Relaxed surfaces of TiV9O25 (P-1)

Miller indices refer to the conventional cell with roughly a = 14.2 Å, b = 14.2 Å, c = 7.7 Å, alpha = 111.7°, beta = 137.6°, gamma = 90.0°. A slab's termination, or an adsorbate's site, needn't be the most stable one. Unless it was free, the lattice is the bulk crystal's, which may come from another functional.

A (001) slab with H added as an adsorbate (1 H, 100 O, 4 Ti and 36 V atoms, net moment 3 μB), relaxed in r2SCAN+U with the first 40 atoms held:
141
Lattice="14.2417 0 0 -0.0314 14.2589 0 0 0 25.1393" pbc="T T F"
O 9.271 6.477 6.108
O 12.144 0.649 6.17
O 3.546 3.527 6.156
O 0.608 9.327 6.184
O 6.401 12.104 6.208
V 12.13 0.676 7.725
V 3.527 3.571 7.71
V 0.683 9.271 7.736
V 6.371 12.162 7.763
Ti 9.248 6.424 7.91
O 9.817 4.609 8.047
O 11.525 2.425 8.087
O 1.787 3.004 8.143
O 2.984 5.334 8.056
O 1.276 7.529 8.052
O 8.664 8.248 8.13
O 2.428 9.865 8.116
O 4.599 11.565 8.09
O 8.157 12.706 8.112
O 5.806 13.905 8.107
O 10.383 0.103 8.153
O 13.857 1.274 8.164
O 4.101 1.814 8.157
O 5.271 4.123 8.16
O 7.411 5.854 8.225
O 13.203 8.704 8.24
O 6.933 10.408 8.242
O 0.107 11.016 8.224
O 12.67 13.198 8.168
O 11.065 6.997 8.305
V 2.136 6.435 9.041
V 4.972 0.727 9.114
V 0.731 2.112 9.138
V 10.673 3.524 9.054
V 3.541 10.7 9.089
V 9.226 13.541 9.122
V 6.341 4.973 9.169
V 7.807 9.292 9.163
V 13.501 12.12 9.18
V 12.119 7.887 9.259
O 9.542 2.696 10.045
O 11.786 4.415 9.985
O 1.03 5.564 9.986
O 3.244 7.308 10.014
O 4.429 9.573 10.022
O 8.377 0.418 10.054
O 1.615 0.991 10.07
O 6.1 1.57 10.08
O 7.245 3.847 10.114
O 5.481 6.097 10.149
O 6.69 8.367 10.087
O 2.688 11.814 10.093
O 10.053 12.411 10.128
O 0.394 12.992 10.13
O 3.845 14.091 10.077
O 14.125 3.207 10.152
O 11.22 9.022 10.188
O 8.933 10.124 10.154
O 12.355 11.295 10.161
O 12.969 6.769 10.263
O 6.346 12.171 10.267
O 9.233 6.386 10.407
O 12.098 0.714 10.524
V 7.828 2.146 10.541
O 3.51 3.581 10.506
V 4.957 7.84 10.536
O 0.745 9.256 10.532
Ti 13.529 4.979 10.553
V 10.645 10.73 10.638
V 2.126 13.513 10.563
V 9.242 6.389 12.005
V 12.099 0.71 12.105
O 7.847 2.127 12.123
V 3.525 3.601 12.087
O 4.913 7.882 12.116
V 0.694 9.285 12.112
Ti 6.368 12.133 12.096
O 2.141 13.53 12.145
O 10.641 10.743 12.233
O 13.547 4.936 12.382
O 6.945 10.351 12.425
O 5.253 4.127 12.522
O 9.83 4.707 12.502
O 2.958 5.302 12.549
O 7.534 5.832 12.487
O 10.954 6.985 12.467
O 8.678 8.1 12.487
O 13.201 8.752 12.534
O 0.157 11.022 12.526
O 5.766 13.9 12.499
O 10.384 0.177 12.576
O 13.828 1.284 12.578
O 4.071 1.864 12.575
O 11.557 2.45 12.576
O 1.81 3.02 12.578
O 1.223 7.552 12.62
O 2.403 9.817 12.638
O 8.111 12.708 12.639
O 12.642 13.268 12.566
O 4.626 11.543 12.663
V 7.792 9.233 13.426
V 4.953 0.743 13.509
V 0.71 2.131 13.542
V 10.668 3.578 13.507
V 6.394 4.995 13.469
V 12.079 7.831 13.453
V 13.538 12.138 13.51
V 2.11 6.421 13.55
V 3.518 10.681 13.611
V 9.23 13.59 13.569
O 5.551 6.096 14.436
O 12.957 6.717 14.383
O 6.698 8.409 14.428
O 8.847 10.111 14.408
O 1.577 1.043 14.506
O 6.069 1.58 14.482
O 9.549 2.753 14.477
O 14.083 3.22 14.539
O 7.23 3.91 14.464
O 11.729 4.422 14.52
O 3.226 7.248 14.527
O 11.223 8.873 14.474
O 12.472 11.258 14.472
O 0.378 12.987 14.507
O 3.862 14.118 14.51
O 8.409 0.429 14.553
O 1.049 5.562 14.551
O 4.377 9.582 14.597
O 2.675 11.786 14.598
O 10.088 12.511 14.554
Ti 10.648 10.69 14.83
V 7.807 2.163 14.91
V 13.515 4.967 14.868
V 4.97 7.84 14.915
V 2.125 13.546 14.946
O 13.479 5.034 16.424
O 7.795 2.202 16.465
O 5.035 7.787 16.469
O 2.111 13.587 16.501
O 10.635 10.62 16.604
H 10.752 9.852 17.172

A (001) slab with H added as an adsorbate (1 H, 100 O, 4 Ti and 36 V atoms, net moment 3 μB), relaxed in r2SCAN+U with the first 40 atoms held:
141
Lattice="14.2417 0 0 -0.0314 14.2589 0 0 0 25.1393" pbc="T T F"
O 9.271 6.477 6.108
O 12.144 0.649 6.17
O 3.546 3.527 6.156
O 0.608 9.327 6.184
O 6.401 12.104 6.208
V 12.13 0.676 7.725
V 3.527 3.571 7.71
V 0.683 9.271 7.736
V 6.371 12.162 7.763
Ti 9.248 6.424 7.91
O 9.817 4.609 8.047
O 11.525 2.425 8.087
O 1.787 3.004 8.143
O 2.984 5.334 8.056
O 1.276 7.529 8.052
O 8.664 8.248 8.13
O 2.428 9.865 8.116
O 4.599 11.565 8.09
O 8.157 12.706 8.112
O 5.806 13.905 8.107
O 10.383 0.103 8.153
O 13.857 1.274 8.164
O 4.101 1.814 8.157
O 5.271 4.123 8.16
O 7.411 5.854 8.225
O 13.203 8.704 8.24
O 6.933 10.408 8.242
O 0.107 11.016 8.224
O 12.67 13.198 8.168
O 11.065 6.997 8.305
V 2.136 6.435 9.041
V 4.972 0.727 9.114
V 0.731 2.112 9.138
V 10.673 3.524 9.054
V 3.541 10.7 9.089
V 9.226 13.541 9.122
V 6.341 4.973 9.169
V 7.807 9.292 9.163
V 13.501 12.12 9.18
V 12.119 7.887 9.259
O 9.542 2.697 10.045
O 11.787 4.414 9.984
O 1.03 5.564 9.986
O 3.244 7.308 10.015
O 4.429 9.573 10.022
O 8.377 0.418 10.053
O 1.616 0.991 10.07
O 6.099 1.571 10.08
O 7.245 3.847 10.115
O 5.482 6.096 10.149
O 6.69 8.367 10.087
O 2.688 11.814 10.093
O 10.053 12.411 10.129
O 0.395 12.992 10.129
O 3.846 14.091 10.077
O 14.125 3.207 10.152
O 11.221 9.021 10.19
O 8.934 10.123 10.154
O 12.355 11.296 10.161
O 12.969 6.769 10.262
O 6.342 12.172 10.266
O 9.235 6.384 10.407
O 12.097 0.716 10.523
V 7.828 2.146 10.541
O 3.51 3.583 10.506
V 4.957 7.839 10.536
O 0.744 9.254 10.534
Ti 13.529 4.98 10.553
V 10.645 10.729 10.637
V 2.127 13.513 10.563
V 9.242 6.388 12.006
V 12.099 0.71 12.104
O 7.847 2.127 12.123
V 3.524 3.601 12.086
O 4.914 7.882 12.116
V 0.693 9.283 12.114
Ti 6.367 12.133 12.094
O 2.141 13.531 12.144
O 10.642 10.742 12.232
O 13.546 4.939 12.382
O 6.942 10.35 12.421
O 5.253 4.126 12.524
O 9.832 4.706 12.503
O 7.534 5.828 12.488
O 10.951 6.988 12.472
O 8.673 8.098 12.484
O 13.2 8.751 12.538
O 0.155 11.021 12.526
O 5.764 13.899 12.502
O 10.384 0.176 12.576
O 13.829 1.281 12.575
O 4.071 1.863 12.574
O 11.557 2.448 12.577
O 1.81 3.02 12.576
O 2.959 5.302 12.55
O 1.223 7.55 12.622
O 2.401 9.816 12.641
O 8.11 12.709 12.632
O 12.64 13.267 12.564
O 4.624 11.542 12.662
V 7.789 9.233 13.423
V 4.951 0.743 13.51
V 0.709 2.13 13.539
V 10.668 3.577 13.509
V 6.393 4.995 13.47
V 12.078 7.831 13.459
V 13.536 12.137 13.509
V 2.11 6.419 13.552
V 3.516 10.682 13.611
V 9.227 13.591 13.565
O 5.551 6.098 14.435
O 12.955 6.714 14.388
O 6.696 8.413 14.429
O 8.848 10.112 14.397
O 8.404 0.43 14.547
O 1.574 1.043 14.505
O 6.067 1.58 14.482
O 9.548 2.751 14.477
O 14.081 3.22 14.534
O 7.229 3.911 14.468
O 11.729 4.418 14.523
O 3.226 7.248 14.527
O 11.228 8.871 14.484
O 12.469 11.258 14.471
O 0.376 12.987 14.505
O 3.859 14.119 14.511
O 1.05 5.559 14.553
O 4.374 9.583 14.597
O 2.673 11.788 14.597
O 10.083 12.511 14.554
Ti 10.646 10.696 14.826
V 7.805 2.165 14.91
V 13.515 4.967 14.868
V 4.97 7.841 14.915
V 2.122 13.547 14.946
O 13.48 5.028 16.425
O 7.794 2.199 16.465
O 5.034 7.787 16.469
O 2.107 13.587 16.501
O 10.63 10.626 16.598
H 10.835 9.868 17.154

A (001) slab (100 O, 4 Ti and 36 V atoms, net moment 4 μB), relaxed in r2SCAN+U with the first 40 atoms held:
140
Lattice="14.2417 0 0 -0.0314 14.2589 0 0 0 25.1393" pbc="T T F"
O 9.271 6.477 6.108
O 12.144 0.649 6.17
O 3.546 3.527 6.156
O 0.608 9.327 6.184
O 6.401 12.104 6.208
V 12.13 0.676 7.725
V 3.527 3.571 7.71
V 0.683 9.271 7.736
V 6.371 12.162 7.763
Ti 9.248 6.424 7.91
O 9.817 4.609 8.047
O 11.525 2.425 8.087
O 1.787 3.004 8.143
O 2.984 5.334 8.056
O 1.276 7.529 8.052
O 8.664 8.248 8.13
O 2.428 9.865 8.116
O 4.599 11.565 8.09
O 8.157 12.706 8.112
O 5.806 13.905 8.107
O 10.383 0.103 8.153
O 13.857 1.274 8.164
O 4.101 1.814 8.157
O 5.271 4.123 8.16
O 7.411 5.854 8.225
O 13.203 8.704 8.24
O 6.933 10.408 8.242
O 0.107 11.016 8.224
O 12.67 13.198 8.168
O 11.065 6.997 8.305
V 2.136 6.435 9.041
V 4.972 0.727 9.114
V 0.731 2.112 9.138
V 10.673 3.524 9.054
V 3.541 10.7 9.089
V 9.226 13.541 9.122
V 6.341 4.973 9.169
V 7.807 9.292 9.163
V 13.501 12.12 9.18
V 12.119 7.887 9.259
O 9.542 2.697 10.044
O 11.787 4.414 9.985
O 1.029 5.564 9.985
O 3.244 7.308 10.015
O 4.43 9.573 10.021
O 8.379 0.417 10.055
O 1.616 0.992 10.07
O 6.1 1.569 10.08
O 7.244 3.847 10.115
O 5.481 6.096 10.149
O 6.69 8.365 10.083
O 2.686 11.814 10.092
O 10.053 12.409 10.129
O 0.394 12.994 10.126
O 3.846 14.091 10.078
O 14.124 3.207 10.151
O 11.222 9.023 10.192
O 8.937 10.123 10.154
O 12.353 11.295 10.161
O 12.966 6.769 10.264
O 6.345 12.181 10.267
O 9.248 6.372 10.41
O 12.074 0.729 10.524
V 7.829 2.147 10.542
O 3.51 3.585 10.505
V 4.956 7.839 10.533
O 0.736 9.233 10.534
Ti 13.529 4.979 10.552
V 10.645 10.73 10.639
V 2.128 13.514 10.561
V 9.245 6.387 12.009
V 12.094 0.71 12.105
O 7.848 2.128 12.123
V 3.522 3.602 12.086
O 4.913 7.883 12.113
V 0.693 9.276 12.114
Ti 6.361 12.137 12.095
O 2.14 13.531 12.142
O 10.642 10.744 12.238
O 13.545 4.936 12.38
O 6.925 10.348 12.386
O 5.255 4.122 12.522
O 9.837 4.708 12.518
O 7.537 5.821 12.486
O 10.953 6.993 12.495
O 8.668 8.094 12.457
O 0.166 11.019 12.497
O 12.646 13.27 12.531
O 5.767 13.907 12.5
O 10.381 0.162 12.602
O 13.822 1.288 12.567
O 4.065 1.864 12.577
O 11.544 2.441 12.592
O 1.805 3.024 12.57
O 2.962 5.302 12.555
O 1.218 7.542 12.626
O 13.199 8.751 12.565
O 2.404 9.807 12.634
O 4.618 11.55 12.658
O 8.106 12.702 12.66
V 7.772 9.229 13.39
V 4.95 0.745 13.511
V 0.708 2.13 13.533
V 10.665 3.575 13.525
V 6.39 4.996 13.468
V 12.083 7.825 13.485
V 13.549 12.143 13.478
V 2.108 6.416 13.557
V 3.513 10.681 13.606
V 9.218 13.592 13.591
O 8.826 10.118 14.345
O 5.543 6.099 14.423
O 12.957 6.709 14.407
O 6.687 8.411 14.408
O 12.478 11.264 14.422
O 1.579 1.043 14.491
O 6.064 1.584 14.485
O 9.54 2.754 14.494
O 14.084 3.212 14.539
O 7.221 3.918 14.479
O 11.734 4.411 14.536
O 3.221 7.251 14.53
O 11.226 8.868 14.518
O 0.378 12.993 14.486
O 3.862 14.114 14.507
O 8.395 0.432 14.558
O 1.05 5.552 14.558
O 4.372 9.587 14.594
O 2.667 11.784 14.59
O 10.073 12.507 14.6
Ti 10.642 10.692 14.738
V 7.794 2.181 14.923
V 13.52 4.955 14.884
V 4.967 7.845 14.911
V 2.121 13.545 14.938
O 13.49 5.01 16.439
O 7.78 2.207 16.477
O 5.04 7.79 16.463
O 10.622 10.639 16.539
O 2.101 13.587 16.492
